Relaxed structures: P42/mnm CrO2(100) on Fm-3m SrSe(100)

3 cells of CrO2(100) on 2 of SrSe(100), with [010] along [011]; the film is strained by +1.1% and +0.3% in the plane and −0.8% along its normal. The learned potential PET-MAD placed the film on the substrate, for up to three pairs of terminations. DFT then relaxed up to 6 Å on each side of the interface, with the rest of the substrate held and the rest of the film rigid, and the same atoms of each slab alone.

The interface (18 Cr, 36 O, 12 Se and 12 Sr atoms), relaxed in r2SCAN+rVV10:
78
Lattice="4.4203 0 0 0 8.8405 0 0 0 44.8" pbc="T T F"
Se 0.001 0.004 7.103
Se 0.001 4.425 7.103
Sr 2.212 2.214 7.184
Sr 2.212 6.634 7.184
Sr 0.005 0.005 10.222
Se 2.211 2.214 10.247
Sr 0.005 4.425 10.222
Se 2.211 6.634 10.247
Se 0 0 13.357
Sr 2.21 2.21 13.357
Se 0 4.42 13.357
Sr 2.21 6.63 13.357
Sr 0 0 16.483
Se 2.21 2.21 16.483
Sr 0 4.42 16.483
Se 2.21 6.63 16.483
Sr 2.211 2.189 19.632
Se 0.003 4.408 19.551
Sr 2.211 6.635 19.604
Se 0.001 8.836 19.636
Sr 0.016 4.412 22.654
Se 2.26 6.573 22.676
Se 2.257 2.234 22.756
Sr 0.006 8.798 22.902
O 0.404 1.215 25.045
O 0.462 4.363 25.005
O 0.394 7.399 25.044
Cr 1.117 2.822 25.906
Cr 1.081 5.811 25.951
Cr 0.992 8.727 26.07
O 2.138 7.269 26.646
O 2.127 1.337 26.658
O 2.114 4.319 26.668
O 4.269 2.83 27.218
O 4.272 5.797 27.239
O 4.269 8.728 27.324
Cr 3.33 1.39 28.126
Cr 3.358 4.304 28.076
Cr 3.322 7.239 28.144
O 2.456 2.85 28.914
O 2.458 5.768 28.921
O 2.448 8.735 28.937
O 0.248 1.373 29.436
O 0.254 4.308 29.417
O 0.246 7.25 29.441
Cr 1.117 2.84 30.287
Cr 1.118 5.779 30.288
Cr 1.119 8.732 30.292
O 1.994 1.364 31.136
O 1.994 4.311 31.136
O 1.994 7.257 31.136
O 4.205 2.837 31.596
O 4.205 5.784 31.596
O 4.205 8.731 31.596
Cr 3.332 1.364 32.459
Cr 3.332 4.311 32.459
Cr 3.332 7.257 32.459
O 2.46 2.837 33.321
O 2.46 5.784 33.321
O 2.46 8.731 33.321
O 0.249 1.364 33.781
O 0.249 4.311 33.781
O 0.249 7.257 33.781
Cr 1.122 2.837 34.644
Cr 1.122 5.784 34.644
Cr 1.122 8.731 34.644
O 1.994 1.364 35.507
O 1.994 4.311 35.507
O 1.994 7.257 35.507
O 4.205 2.837 35.967
O 4.205 5.784 35.967
O 4.205 8.731 35.967
Cr 3.332 1.364 36.83
Cr 3.332 4.311 36.83
Cr 3.332 7.257 36.83
O 2.46 2.837 37.693
O 2.46 5.784 37.693
O 2.46 8.731 37.693

The strained slab of P42/mnm CrO2(100) alone (18 Cr and 36 O atoms), relaxed in r2SCAN+rVV10:
54
Lattice="4.4203 0 0 0 8.8405 0 0 0 25.92" pbc="T T F"
O 0.529 1.345 6.629
O 0.529 4.292 6.629
O 0.529 7.239 6.629
Cr 1.056 2.819 7.549
Cr 1.056 5.766 7.549
Cr 1.056 8.713 7.549
O 2.15 1.341 8.273
O 2.15 4.288 8.273
O 2.15 7.234 8.273
O 4.282 2.817 8.846
O 4.282 5.764 8.846
O 4.282 8.711 8.846
Cr 3.352 1.343 9.708
Cr 3.352 4.29 9.708
Cr 3.352 7.237 9.708
O 2.48 2.816 10.521
O 2.48 5.763 10.521
O 2.48 8.71 10.521
O 0.276 1.344 11.017
O 0.276 4.291 11.017
O 0.276 7.238 11.017
Cr 1.136 2.819 11.883
Cr 1.136 5.766 11.883
Cr 1.136 8.713 11.883
O 2.014 1.344 12.73
O 2.014 4.291 12.73
O 2.014 7.238 12.73
O 4.224 2.817 13.19
O 4.224 5.764 13.19
O 4.224 8.711 13.19
Cr 3.352 1.344 14.053
Cr 3.352 4.291 14.053
Cr 3.352 7.238 14.053
O 2.479 2.817 14.916
O 2.479 5.764 14.916
O 2.479 8.711 14.916
O 0.269 1.344 15.376
O 0.269 4.291 15.376
O 0.269 7.238 15.376
Cr 1.142 2.817 16.238
Cr 1.142 5.764 16.238
Cr 1.142 8.711 16.238
O 2.014 1.344 17.101
O 2.014 4.291 17.101
O 2.014 7.238 17.101
O 4.224 2.817 17.561
O 4.224 5.764 17.561
O 4.224 8.711 17.561
Cr 3.352 1.344 18.424
Cr 3.352 4.291 18.424
Cr 3.352 7.238 18.424
O 2.479 2.817 19.287
O 2.479 5.764 19.287
O 2.479 8.711 19.287
